Relaxed structures from a DFT study of one He atom in amorphous HfO2

They can include metastable forms, forms that only their symmetry keeps from distorting, and reference structures, such as a clean host or a free molecule. Many lattices were held, and may come from another functional. Learned potentials proposed many of the starting structures, and made any amorphous part.

A cell of the film with one added He (1 He, 36 Hf and 72 O atoms), relaxed in r2SCAN+rVV10:
109
Lattice="10.7295 0.3546 -0.2047 0.3523 11.1842 -0.2628 -0.1963 -0.2633 11.0769" pbc="T T T"
O 8.028 9.147 -0.314
O 10.344 8.009 -0.077
O 10.235 11.037 0.005
O 1.216 2.219 0.434
O 3.909 4.5 0.393
O 5.674 9.972 0.496
He 3.247 9.632 0.631
Hf 0.791 6.081 0.692
O 9.135 3.615 0.886
O 5.09 6.67 1.006
Hf 6.527 8.163 0.953
O 7.503 5.562 1.091
Hf 1.248 0.056 1.239
Hf 5.093 0.758 1.237
Hf 8.932 1.57 1.189
O 2.549 7.165 1.192
Hf 9.75 9.442 1.304
Hf 2.839 2.963 1.492
Hf 5.674 4.627 1.505
O 6.979 1.564 1.642
O 3.045 0.787 1.735
O 1.667 4.594 1.756
O 1.06 9.546 1.89
O 4.834 2.75 2.037
O 8.177 8.284 2.106
O 10.284 6.023 2.154
O 9.059 11.063 2.361
O 0.072 1.098 2.489
Hf 8.789 4.63 2.671
O 5.624 8.472 2.693
Hf 3.994 7.223 2.772
O 6.858 3.974 3.109
O 5.427 0.217 3.239
O 8.75 2.501 3.209
O 10.305 8.744 3.198
O 3.325 9.269 3.197
O 4.829 5.404 3.278
O 2.438 3.195 3.589
Hf 6.669 1.879 3.669
Hf 1.091 4.89 3.711
O 2.124 6.724 3.83
Hf 1.496 8.841 3.84
Hf 9.819 0.919 3.983
O 7.877 6.128 4.139
Hf 8.584 8.112 4.087
O 10.093 4.611 4.293
Hf 5.046 9.757 4.274
O 1.062 10.655 4.601
O 4.429 7.622 4.801
O 5.387 2.951 4.879
Hf 6.19 4.931 4.938
O 6.98 9.126 4.875
O 7.965 0.965 5.109
O 10.04 7.134 5.244
Hf 3.437 3.339 5.297
O 10.546 1.959 5.605
O 2.002 4.782 5.589
O 7.904 3.777 5.726
O 9.356 9.521 5.655
O 5.502 0.108 5.771
Hf 3.032 6.601 5.917
O 1.757 8.301 5.873
Hf 9.027 5.553 6.008
O 3.544 10.273 5.963
O 4.483 5.04 6.075
Hf 7.726 10.658 6.109
O 2.911 1.719 6.247
Hf 1.304 0.429 6.59
O 7.024 6.036 6.587
Hf 10.699 8.41 6.763
Hf 9.113 2.588 6.912
O 10.213 4.289 7.112
Hf 4.372 0.425 7.399
O 4.135 7.566 7.392
O 1.51 6.558 7.54
O 0.903 9.973 7.491
O 8.5 0.769 7.703
O 9.714 6.754 7.735
Hf 2.884 9.16 7.908
O 6.697 11.047 7.878
Hf 5.884 6.753 8.149
O 5.069 2.249 8.201
O 7.168 8.385 8.208
O 2.499 0.353 8.297
O 0.067 1.378 8.386
Hf 0.747 5.004 8.537
O 9.749 9.262 8.517
O 4.587 9.999 8.478
O 8.04 3.326 8.581
O 2.194 3.458 8.793
Hf 10.287 11.17 8.961
Hf 6.892 1.643 9.14
O 4.519 5.46 9.121
Hf 8.828 7.635 9.398
O 7.45 6.109 9.512
Hf 4.226 3.523 9.596
O 2.619 8.287 9.621
Hf 6.218 9.707 9.566
Hf 1.687 1.622 9.663
O 10.069 5.232 10.013
O 5.364 7.784 9.982
O 1.415 10.884 10.021
O 1.774 5.686 10.113
O 8.574 1.338 10.208
Hf 8.136 4.39 10.36
O 5.905 0.495 10.482
O 6.19 3.386 10.487
Hf 3.473 6.745 10.493
O 3.516 1.836 10.622

A cell of the film with one added He (1 He, 36 Hf and 72 O atoms), relaxed in r2SCAN+rVV10:
109
Lattice="10.7295 0.3546 -0.2047 0.3523 11.1842 -0.2628 -0.1963 -0.2633 11.0769" pbc="T T T"
O 8.02 9.15 -0.315
O 10.327 7.987 -0.089
O 10.242 11.021 0.004
O 1.212 2.207 0.44
O 3.905 4.491 0.413
O 5.634 9.95 0.493
Hf 0.798 6.076 0.691
O 9.137 3.6 0.884
O 5.092 6.669 1.004
Hf 6.526 8.161 0.955
O 7.506 5.559 1.084
Hf 1.248 0.027 1.228
Hf 5.085 0.737 1.247
Hf 8.933 1.554 1.194
O 2.553 7.155 1.202
Hf 9.755 9.43 1.293
Hf 2.834 2.948 1.498
Hf 5.678 4.62 1.503
O 6.977 1.554 1.646
O 3.043 0.755 1.726
O 1.656 4.577 1.754
O 1.082 9.501 1.851
O 4.832 2.738 2.047
O 8.182 8.277 2.098
O 10.288 6.024 2.155
O 9.061 11.049 2.355
O 0.076 1.067 2.489
Hf 8.797 4.627 2.667
O 5.638 8.463 2.703
Hf 3.998 7.23 2.769
O 6.863 3.972 3.105
O 5.427 0.21 3.244
O 8.754 2.494 3.21
O 10.307 8.754 3.194
O 3.332 9.273 3.176
O 4.845 5.415 3.273
O 2.446 3.204 3.6
Hf 6.66 1.883 3.667
Hf 1.092 4.893 3.714
O 2.131 6.721 3.827
Hf 1.502 8.84 3.824
Hf 9.811 0.906 3.987
O 7.889 6.124 4.111
Hf 8.582 8.116 4.08
O 10.095 4.608 4.292
Hf 5.042 9.752 4.278
O 1.071 10.655 4.581
O 4.42 7.641 4.806
O 5.387 2.969 4.886
Hf 6.193 4.956 4.916
O 6.981 9.128 4.875
O 7.951 0.963 5.101
O 10.037 7.14 5.236
Hf 3.437 3.355 5.311
O 10.544 1.944 5.607
O 1.994 4.796 5.606
O 9.356 9.535 5.642
O 5.493 0.104 5.776
O 7.9 3.793 5.751
Hf 3.022 6.621 5.923
O 1.739 8.305 5.852
Hf 9.026 5.562 6.004
O 3.524 10.279 5.964
O 4.483 5.073 6.058
Hf 7.722 10.661 6.108
O 2.911 1.731 6.256
O 7.034 6.113 6.537
Hf 1.316 0.417 6.578
Hf 10.694 8.42 6.751
Hf 9.128 2.593 6.922
O 10.219 4.301 7.111
Hf 4.366 0.422 7.404
O 4.116 7.58 7.413
O 0.9 9.973 7.489
O 1.518 6.605 7.564
O 8.497 0.77 7.698
He 6.154 4.202 7.668
O 9.721 6.759 7.733
Hf 2.869 9.168 7.947
O 6.696 11.045 7.884
Hf 5.878 6.759 8.139
O 5.041 2.22 8.238
O 7.16 8.389 8.204
O 2.492 0.35 8.302
O 0.06 1.382 8.39
Hf 0.751 5.021 8.537
O 9.739 9.266 8.506
O 4.586 9.998 8.473
O 8.087 3.293 8.618
O 2.187 3.469 8.803
Hf 10.278 11.171 8.956
O 4.502 5.47 9.132
Hf 6.884 1.634 9.153
Hf 8.815 7.643 9.382
O 7.461 6.091 9.474
Hf 4.21 3.53 9.616
Hf 6.21 9.706 9.569
Hf 1.677 1.625 9.665
O 2.646 8.366 9.705
O 10.092 5.208 10.012
O 5.382 7.772 9.974
O 1.405 10.886 10.01
O 1.781 5.715 10.109
O 8.555 1.298 10.219
Hf 8.153 4.389 10.364
O 5.896 0.483 10.495
O 6.188 3.391 10.481
Hf 3.477 6.774 10.503
O 3.503 1.841 10.632

A cell of the film with one added He (1 He, 36 Hf and 72 O atoms), relaxed in r2SCAN+rVV10:
109
Lattice="10.7295 0.3546 -0.2047 0.3523 11.1842 -0.2628 -0.1963 -0.2633 11.0769" pbc="T T T"
O 8.02 9.065 -0.302
O 10.354 8.005 -0.071
O 10.209 11.046 -0.031
O 1.228 2.211 0.413
O 3.909 4.48 0.392
O 5.657 9.942 0.475
Hf 0.804 6.082 0.683
O 9.161 3.656 0.888
Hf 6.54 8.131 0.947
O 5.079 6.662 0.99
O 7.495 5.581 1.065
Hf 1.257 0.033 1.209
Hf 5.106 0.738 1.216
Hf 8.951 1.602 1.162
O 2.553 7.163 1.181
Hf 9.738 9.445 1.291
Hf 2.845 2.947 1.481
Hf 5.675 4.624 1.494
O 6.994 1.583 1.611
O 3.055 0.747 1.696
O 1.657 4.574 1.737
O 1.07 9.521 1.842
O 4.84 2.733 2.032
O 8.181 8.285 2.116
O 10.3 6.052 2.157
O 9.061 11.08 2.334
O 0.092 1.087 2.46
Hf 8.799 4.655 2.661
O 5.636 8.458 2.688
Hf 3.998 7.227 2.756
O 6.868 3.982 3.088
O 5.454 0.209 3.205
O 8.768 2.514 3.187
O 10.299 8.794 3.203
O 3.331 9.276 3.158
O 4.837 5.408 3.267
Hf 6.678 1.889 3.637
O 2.453 3.2 3.579
Hf 1.101 4.896 3.698
O 2.131 6.73 3.811
Hf 1.504 8.845 3.815
Hf 9.829 0.925 3.955
O 7.884 6.134 4.125
Hf 8.588 8.123 4.091
Hf 5.046 9.759 4.249
O 10.107 4.614 4.278
O 1.078 10.664 4.568
O 4.424 7.641 4.79
O 5.397 2.958 4.86
Hf 6.205 4.934 4.924
O 6.974 9.134 4.869
O 7.975 0.983 5.097
O 10.049 7.136 5.225
Hf 3.45 3.355 5.286
O 10.553 1.958 5.582
O 2.01 4.797 5.581
O 5.491 0.128 5.728
O 7.918 3.78 5.696
O 9.341 9.521 5.668
O 1.758 8.307 5.85
Hf 3.041 6.616 5.909
O 3.54 10.283 5.942
Hf 9.04 5.55 5.991
O 4.496 5.056 6.063
Hf 7.713 10.678 6.081
O 2.915 1.739 6.237
Hf 1.318 0.431 6.562
O 7.036 6.042 6.567
Hf 10.707 8.409 6.748
Hf 9.117 2.582 6.888
O 10.225 4.279 7.096
Hf 4.375 0.437 7.371
O 4.131 7.572 7.399
O 1.526 6.586 7.543
O 0.907 9.986 7.466
O 8.505 0.757 7.703
O 9.723 6.733 7.706
O 6.672 11.071 7.834
Hf 2.883 9.169 7.91
Hf 5.897 6.742 8.138
O 5.071 2.26 8.192
O 7.194 8.382 8.213
O 2.507 0.351 8.279
O 0.078 1.379 8.36
O 4.597 9.999 8.447
O 8.012 3.341 8.525
Hf 0.751 5.016 8.518
O 9.846 9.204 8.534
O 2.198 3.468 8.787
Hf 10.316 11.172 8.925
Hf 6.893 1.655 9.125
O 4.521 5.464 9.114
Hf 8.858 7.591 9.397
He 8.256 10.488 9.428
O 7.456 6.079 9.479
Hf 1.699 1.628 9.643
Hf 4.226 3.53 9.587
Hf 6.198 9.679 9.552
O 2.649 8.364 9.67
O 10.066 5.257 9.987
O 5.374 7.766 9.961
O 1.418 10.887 9.993
O 1.78 5.707 10.093
O 8.616 1.452 10.191
Hf 8.139 4.366 10.334
O 5.935 0.47 10.47
O 6.197 3.38 10.475
Hf 3.473 6.776 10.481
O 3.527 1.828 10.602

A cell of the film with one added He (1 He, 36 Hf and 72 O atoms), relaxed in r2SCAN+rVV10:
109
Lattice="10.7295 0.3546 -0.2047 0.3523 11.1842 -0.2628 -0.1963 -0.2633 11.0769" pbc="T T T"
O 8.009 9.146 -0.288
O 10.312 7.997 -0.045
O 10.219 11.025 0.012
O 1.207 2.216 0.434
O 3.889 4.484 0.419
O 5.63 9.958 0.504
Hf 0.779 6.08 0.714
O 9.134 3.622 0.897
O 5.078 6.658 1.026
Hf 6.51 8.158 0.974
O 7.487 5.559 1.108
Hf 1.244 0.013 1.236
Hf 5.081 0.75 1.241
Hf 8.924 1.571 1.19
O 2.54 7.153 1.217
Hf 9.723 9.445 1.334
Hf 2.814 2.95 1.509
Hf 5.658 4.616 1.529
O 3.033 0.751 1.725
O 6.97 1.567 1.656
O 1.626 4.575 1.773
O 1.053 9.499 1.873
O 4.812 2.737 2.05
O 8.158 8.289 2.137
O 10.269 6.054 2.187
O 9.075 11.096 2.365
O 0.089 1.099 2.466
Hf 8.777 4.638 2.676
O 5.602 8.468 2.705
Hf 3.98 7.22 2.788
O 6.849 3.963 3.124
O 5.419 0.215 3.243
O 8.752 2.515 3.207
O 3.307 9.274 3.186
O 4.824 5.402 3.303
O 10.263 8.819 3.267
O 2.429 3.198 3.606
Hf 6.67 1.863 3.683
Hf 1.07 4.897 3.735
O 2.112 6.725 3.835
Hf 1.485 8.841 3.849
Hf 9.856 0.979 3.97
Hf 8.564 8.091 4.124
O 7.864 6.113 4.16
O 10.079 4.593 4.298
Hf 5.017 9.767 4.271
O 1.099 10.685 4.573
O 4.401 7.64 4.819
O 5.381 2.942 4.893
O 6.936 9.137 4.854
Hf 6.188 4.915 4.957
O 7.985 0.93 5.109
O 10.074 7.084 5.239
Hf 3.431 3.349 5.31
O 10.586 2.025 5.587
O 1.994 4.792 5.609
O 7.904 3.76 5.74
O 5.476 0.125 5.774
O 9.218 9.355 5.774
Hf 3.021 6.612 5.936
O 1.728 8.29 5.868
Hf 9.027 5.541 6.022
O 3.525 10.278 5.981
He 10.205 11.184 5.964
O 4.479 5.047 6.089
Hf 7.674 10.644 6.116
O 2.909 1.73 6.266
Hf 1.322 0.435 6.589
O 7.022 6.027 6.604
Hf 10.696 8.37 6.792
Hf 9.123 2.587 6.923
O 10.212 4.288 7.137
Hf 4.358 0.424 7.419
O 4.114 7.566 7.43
O 0.916 9.93 7.526
O 1.518 6.574 7.583
O 8.446 0.786 7.73
O 9.706 6.74 7.759
O 6.667 11.031 7.884
Hf 2.868 9.155 7.966
O 5.061 2.245 8.22
Hf 5.874 6.738 8.169
O 7.152 8.376 8.231
O 2.487 0.355 8.308
O 0.058 1.344 8.367
O 4.569 10.006 8.506
O 8.037 3.328 8.59
Hf 0.741 5.006 8.567
O 9.75 9.25 8.554
O 2.179 3.462 8.814
Hf 10.272 11.158 8.979
Hf 6.889 1.635 9.14
O 4.507 5.456 9.146
Hf 8.811 7.636 9.42
O 7.444 6.1 9.524
Hf 4.222 3.519 9.622
Hf 6.2 9.696 9.584
Hf 1.673 1.625 9.67
O 2.634 8.349 9.722
O 10.07 5.221 10.033
O 5.365 7.767 10.001
O 1.399 10.883 10.024
O 1.767 5.705 10.133
O 8.575 1.347 10.218
Hf 8.127 4.383 10.37
O 5.917 0.481 10.497
O 6.181 3.382 10.501
Hf 3.466 6.76 10.524
O 3.504 1.824 10.627

A cell of the film with one added He (1 He, 36 Hf and 72 O atoms), relaxed in r2SCAN+rVV10:
109
Lattice="11.1185 0.2021 -0.3228 0.2036 11.0423 -0.1476 -0.3226 -0.1472 10.8164" pbc="T T T"
O 3.315 0.959 -0.099
O 10.129 9.817 -0.085
O 3.488 6.952 0.029
O 11.176 5.756 0.222
Hf 1.148 1.335 0.272
O 1.995 3.35 0.269
Hf 8.523 8.472 0.38
O 5.191 10.165 0.382
Hf 5.069 8.083 0.462
Hf 6.936 5.323 0.632
O 1.813 10.353 0.707
O 8.274 1.395 0.858
Hf 2.108 5.652 0.869
Hf 3.939 2.825 0.972
Hf 6.661 0.231 1.15
O 8.672 4.358 1.092
O 5.758 3.842 1.336
Hf 0.601 8.785 1.261
O 8.134 6.722 1.457
Hf 9.691 2.657 1.608
O 10.132 7.982 1.647
Hf 3.593 10.789 1.556
O 5.558 6.472 1.662
O 7.127 9.205 1.811
Hf 9.911 5.918 1.861
O 4.967 1.231 2.013
O 3.366 4.583 2.018
O 3.905 8.787 2.035
O -0.009 1.031 2.114
O 2.414 1.561 2.173
O 1.724 7.176 2.154
O 11.026 4.186 2.277
O 7.154 0.417 3.142
Hf 4.979 5.269 3.171
O 0.911 9.475 3.225
O 3.125 10.575 3.606
O 9.485 2.667 3.738
Hf 2.738 8.358 3.7
Hf 1.102 0.613 3.813
Hf 7.266 9.579 3.827
O 9.61 5.772 3.857
Hf 5.407 1.326 4.019
O 4.817 3.331 3.996
O 4.048 6.825 4.001
O 6.841 5.297 4.088
O 9.005 8.423 4.205
O 10.248 0.22 4.257
Hf 10.926 4.09 4.304
Hf 10.778 9.331 4.628
O 5.556 10.469 4.603
O 1.737 4.889 4.66
O 1.249 2.381 4.804
O 6.9 2.06 5.011
O 6.568 8.018 5.032
Hf 8.182 6.645 5.095
O 1.111 7.644 5.073
Hf 8.86 1.404 5.241
Hf 3.055 3.459 5.325
O 3.816 1.531 5.39
O 8.087 10.581 5.484
O 3.703 8.702 5.55
Hf 6.424 3.912 5.71
O 4.539 5.039 5.651
O 1.679 10.781 5.652
Hf 3.827 10.676 5.904
O 10.799 5.119 6.02
Hf 4.768 7.043 6.078
O 8.437 3.375 6.264
Hf 1.315 6.05 6.311
O 10.671 9.749 6.54
O 6.98 5.671 6.585
O 10.217 1.585 6.773
O 8.52 7.668 6.909
Hf 7.201 9.416 6.939
O 2.393 4.013 7.096
O 5.481 3.016 7.245
O 3.033 6.798 7.259
O 5.521 10.487 7.415
O 5.96 7.792 7.595
Hf 0.78 0.046 7.742
O 2.908 0.141 7.894
O 0.307 6.995 7.923
Hf 9.414 3.113 7.981
O 8.56 10.044 8.202
Hf 7.417 6.506 8.428
Hf 10.431 9.004 8.438
O 8.887 5.052 8.486
O 1.432 9.293 8.496
O 7.874 2.025 8.821
O 0.006 3.827 8.805
He 4.393 5.523 8.756
O 1.19 1.607 9.01
Hf 2.012 3.437 8.986
Hf 2.308 7.562 9.037
O 10.781 11.048 8.961
Hf 5.908 2.825 9.089
Hf 10.661 5.916 9.064
Hf 4.426 10.711 9.197
O 9.067 7.439 9.436
O 3.964 8.71 9.393
O 6.527 4.716 9.485
O 1.71 5.439 9.542
O 3.954 3.232 9.795
Hf 8.713 0.4 9.887
O 5.578 1.08 10.1
O 6.504 7.222 10.262
O 0.556 7.68 10.287
O 10.037 2.172 10.419
O 7.403 10.056 10.358

A cell of the film with one added He (1 He, 36 Hf and 72 O atoms), relaxed in r2SCAN+rVV10:
109
Lattice="11.1185 0.2021 -0.3228 0.2036 11.0423 -0.1476 -0.3226 -0.1472 10.8164" pbc="T T T"
O 3.302 0.927 -0.099
O 10.138 9.823 -0.057
O 3.494 6.93 0.043
O 11.194 5.759 0.236
Hf 1.148 1.312 0.283
O 2.004 3.34 0.262
Hf 8.532 8.488 0.399
O 5.192 10.152 0.4
Hf 5.068 8.069 0.487
Hf 6.952 5.354 0.55
O 5.873 3.648 0.746
O 1.823 10.328 0.724
O 8.285 1.386 0.875
Hf 3.973 2.775 0.853
Hf 2.137 5.608 0.881
O 8.681 4.372 1.048
Hf 6.66 0.236 1.152
Hf 0.612 8.762 1.27
O 8.138 6.73 1.458
Hf 9.701 2.665 1.591
Hf 3.598 10.778 1.575
O 5.556 6.372 1.652
O 10.143 7.979 1.667
O 7.127 9.209 1.824
O 3.518 4.543 1.941
Hf 9.909 5.921 1.86
O 4.966 1.243 2.014
O -0.018 1.022 2.117
O 3.919 8.773 2.067
O 2.4 1.531 2.175
O 1.752 7.153 2.165
O 11.029 4.187 2.273
He 7.198 3.036 2.755
O 7.149 0.431 3.154
O 0.908 9.469 3.237
Hf 4.945 5.328 3.273
O 3.123 10.571 3.626
O 9.499 2.663 3.741
Hf 2.722 8.383 3.736
Hf 1.095 0.611 3.812
Hf 7.261 9.587 3.834
O 9.593 5.76 3.855
Hf 5.411 1.333 4.03
O 4.848 3.347 3.976
O 6.824 5.314 4.091
O 4.042 6.869 4.057
O 8.997 8.417 4.199
O 10.245 0.215 4.266
Hf 10.92 4.096 4.298
O 1.745 4.902 4.63
Hf 10.763 9.326 4.635
O 5.55 10.476 4.607
O 1.248 2.387 4.795
O 6.558 8.033 5.039
O 6.88 2.034 5.089
Hf 8.165 6.651 5.091
O 1.118 7.651 5.093
Hf 8.859 1.413 5.243
Hf 3.04 3.459 5.307
O 3.829 1.551 5.403
O 8.101 10.578 5.48
O 4.522 5.043 5.621
O 3.695 8.709 5.602
O 1.68 10.803 5.66
Hf 6.404 3.902 5.77
Hf 3.83 10.687 5.919
O 10.818 5.128 6.01
Hf 4.779 7.05 6.132
O 8.442 3.424 6.242
Hf 1.33 6.04 6.319
O 10.674 9.746 6.547
O 6.918 5.721 6.578
O 10.18 1.585 6.795
O 8.521 7.684 6.896
Hf 7.21 9.442 6.942
O 2.354 4.026 7.061
O 5.534 3.078 7.339
O 3.073 6.748 7.313
O 5.521 10.502 7.412
O 5.961 7.846 7.62
Hf 0.779 0.037 7.751
O 2.904 0.129 7.908
O 0.321 6.982 7.929
Hf 9.366 3.137 7.98
O 8.569 10.06 8.209
Hf 7.405 6.547 8.423
Hf 10.437 9.003 8.446
O 8.872 5.085 8.478
O 1.441 9.28 8.495
O -0.041 3.832 8.811
O 7.862 2.064 8.88
Hf 1.958 3.436 8.948
O 1.171 1.598 9.012
O 10.793 11.035 8.982
Hf 10.651 5.925 9.083
Hf 2.313 7.546 9.059
Hf 5.884 2.891 9.234
Hf 4.433 10.697 9.199
O 6.48 4.857 9.385
O 9.07 7.457 9.446
O 3.967 8.694 9.424
O 3.861 3.143 9.647
O 1.701 5.43 9.561
Hf 8.719 0.408 9.898
O 5.558 1.058 10.116
O 6.509 7.265 10.288
O 0.552 7.681 10.287
O 10.048 2.167 10.432
O 7.41 10.065 10.365

A cell of the film with one added He (1 He, 36 Hf and 72 O atoms), relaxed in r2SCAN+rVV10:
109
Lattice="11.1185 0.2021 -0.3228 0.2036 11.0423 -0.1476 -0.3226 -0.1472 10.8164" pbc="T T T"
O 3.306 0.958 -0.096
O 10.152 9.78 -0.149
O 3.504 6.941 0.031
O 11.176 5.747 0.217
Hf 1.143 1.336 0.271
O 1.993 3.352 0.269
Hf 8.518 8.464 0.364
O 5.185 10.171 0.385
Hf 5.077 8.088 0.472
Hf 6.923 5.323 0.613
O 1.802 10.352 0.716
O 8.275 1.393 0.862
Hf 2.109 5.648 0.867
Hf 3.935 2.824 0.969
Hf 6.649 0.239 1.146
O 8.662 4.356 1.07
O 5.758 3.836 1.316
Hf 0.609 8.768 1.264
O 8.126 6.717 1.444
Hf 9.686 2.663 1.609
O 10.127 7.975 1.627
Hf 3.585 10.789 1.558
O 5.562 6.468 1.662
Hf 9.902 5.915 1.847
O 7.106 9.19 1.804
O 4.955 1.233 2.016
O 3.369 4.582 2.018
O 3.897 8.786 2.035
O -0.019 1.031 2.118
He 9.494 10.472 2.132
O 2.406 1.56 2.176
O 1.726 7.171 2.16
O 11.02 4.187 2.272
O 7.131 0.409 3.135
Hf 4.979 5.269 3.174
O 0.897 9.468 3.234
O 3.12 10.567 3.61
O 9.487 2.67 3.745
Hf 2.737 8.356 3.71
Hf 1.1 0.612 3.822
O 9.607 5.774 3.843
Hf 7.259 9.571 3.82
Hf 5.407 1.322 4.02
O 4.817 3.325 3.988
O 4.053 6.829 4.002
O 6.846 5.289 4.084
O 9.016 8.434 4.203
O 10.278 0.237 4.309
Hf 10.93 4.101 4.298
O 5.555 10.463 4.61
O 1.739 4.892 4.66
Hf 10.789 9.336 4.661
O 1.247 2.384 4.804
O 6.909 2.064 4.996
O 6.57 8.01 5.02
Hf 8.186 6.648 5.089
O 1.123 7.646 5.096
Hf 8.869 1.414 5.261
Hf 3.057 3.454 5.32
O 3.81 1.524 5.386
O 8.091 10.585 5.476
O 4.541 5.032 5.633
O 3.703 8.691 5.567
Hf 6.426 3.909 5.704
O 1.688 10.771 5.662
Hf 3.832 10.669 5.909
O 10.794 5.143 6.008
Hf 4.778 7.032 6.085
O 8.431 3.371 6.285
Hf 1.327 6.042 6.325
O 6.97 5.675 6.577
O 10.678 9.755 6.57
O 10.217 1.59 6.798
O 8.516 7.664 6.898
Hf 7.211 9.423 6.936
O 2.386 4.011 7.087
O 5.47 3.001 7.227
O 3.073 6.754 7.295
O 5.527 10.49 7.42
O 5.965 7.804 7.59
Hf 0.786 0.047 7.753
O 2.913 0.145 7.897
O 0.325 6.998 7.931
Hf 9.409 3.11 8.006
O 8.564 10.051 8.203
Hf 7.408 6.509 8.42
O 8.872 5.045 8.511
Hf 10.449 9.014 8.479
O 1.443 9.296 8.524
O 7.856 2.03 8.836
O 0.005 3.834 8.789
O 1.195 1.614 9.013
Hf 2.013 3.444 8.981
Hf 2.327 7.55 9.048
O 10.79 11.071 8.973
Hf 5.885 2.837 9.077
Hf 10.658 5.917 9.062
Hf 4.426 10.711 9.198
O 9.068 7.432 9.426
O 3.975 8.708 9.4
O 6.456 4.751 9.453
O 1.712 5.436 9.545
O 3.945 3.24 9.787
Hf 8.712 0.407 9.886
O 5.566 1.09 10.102
O 6.509 7.237 10.256
O 0.576 7.658 10.3
O 10.032 2.187 10.416
O 7.414 10.064 10.37

A cell of the film with one added He (1 He, 36 Hf and 72 O atoms), relaxed in r2SCAN+rVV10:
109
Lattice="11.1185 0.2021 -0.3228 0.2036 11.0423 -0.1476 -0.3226 -0.1472 10.8164" pbc="T T T"
O 3.299 0.936 -0.098
O 10.131 9.824 -0.051
O 3.491 6.942 0.046
O 11.193 5.762 0.234
Hf 1.15 1.325 0.29
O 1.999 3.348 0.266
Hf 8.527 8.481 0.4
O 5.18 10.151 0.389
Hf 5.074 8.071 0.485
Hf 6.951 5.343 0.574
O 1.818 10.332 0.723
O 5.888 3.628 0.8
O 8.289 1.371 0.889
Hf 3.963 2.785 0.879
Hf 2.136 5.619 0.876
Hf 6.65 0.231 1.14
O 8.682 4.364 1.064
Hf 0.606 8.767 1.265
O 8.14 6.724 1.465
Hf 9.69 2.658 1.605
Hf 3.593 10.778 1.57
O 5.554 6.374 1.655
O 10.142 7.976 1.664
O 7.104 9.192 1.811
O 3.514 4.564 1.929
Hf 9.914 5.916 1.858
O 4.958 1.234 2.004
O -0.018 1.024 2.121
O 3.925 8.777 2.071
O 2.401 1.539 2.175
O 1.746 7.161 2.162
O 11.035 4.184 2.27
O 7.132 0.413 3.133
O 0.904 9.473 3.235
Hf 4.947 5.322 3.273
O 3.123 10.578 3.624
O 9.5 2.673 3.749
Hf 2.716 8.381 3.726
Hf 1.096 0.612 3.814
Hf 7.245 9.582 3.822
O 4.784 3.345 3.936
O 9.603 5.762 3.853
Hf 5.405 1.346 4.007
O 6.831 5.302 4.085
O 4.023 6.854 4.055
O 8.99 8.419 4.184
O 10.25 0.226 4.268
Hf 10.935 4.097 4.292
O 1.751 4.904 4.635
Hf 10.753 9.329 4.626
O 5.551 10.491 4.608
O 1.26 2.386 4.8
O 6.913 2.116 4.947
O 6.553 8.027 5.038
Hf 8.173 6.649 5.078
O 1.104 7.652 5.09
Hf 8.862 1.415 5.246
Hf 3.045 3.456 5.312
O 3.856 1.559 5.425
O 8.101 10.569 5.457
O 4.551 5.041 5.632
O 3.684 8.708 5.587
O 1.681 10.805 5.659
Hf 6.428 3.909 5.781
Hf 3.828 10.686 5.915
O 10.808 5.127 6.003
Hf 4.757 7.057 6.127
O 8.424 3.352 6.307
Hf 1.319 6.044 6.317
O 10.672 9.747 6.539
O 7.006 5.692 6.576
O 10.186 1.571 6.807
O 8.53 7.698 6.893
Hf 7.214 9.411 6.928
He 6.892 1.071 7.133
O 2.361 4.032 7.069
O 5.555 3.075 7.348
O 3.062 6.752 7.306
O 5.479 10.417 7.404
O 5.968 7.797 7.609
Hf 0.777 0.044 7.75
O 2.901 0.158 7.901
O 0.314 6.985 7.925
Hf 9.388 3.112 8.031
O 8.554 10.074 8.199
Hf 7.417 6.529 8.432
Hf 10.428 9.005 8.431
O 8.879 5.065 8.511
O 1.442 9.283 8.487
O -0.023 3.844 8.804
O 1.162 1.606 9.017
O 7.873 2.098 8.964
Hf 1.969 3.438 8.954
O 10.787 11.03 8.979
Hf 10.655 5.928 9.083
Hf 2.31 7.55 9.058
Hf 4.419 10.691 9.19
Hf 5.887 2.895 9.25
O 6.473 4.859 9.408
O 9.069 7.459 9.44
O 3.968 8.686 9.416
O 1.706 5.437 9.559
O 3.87 3.165 9.678
Hf 8.72 0.398 9.911
O 5.561 1.043 10.086
O 6.513 7.263 10.29
O 0.546 7.687 10.282
O 10.054 2.172 10.437
O 7.409 10.055 10.364
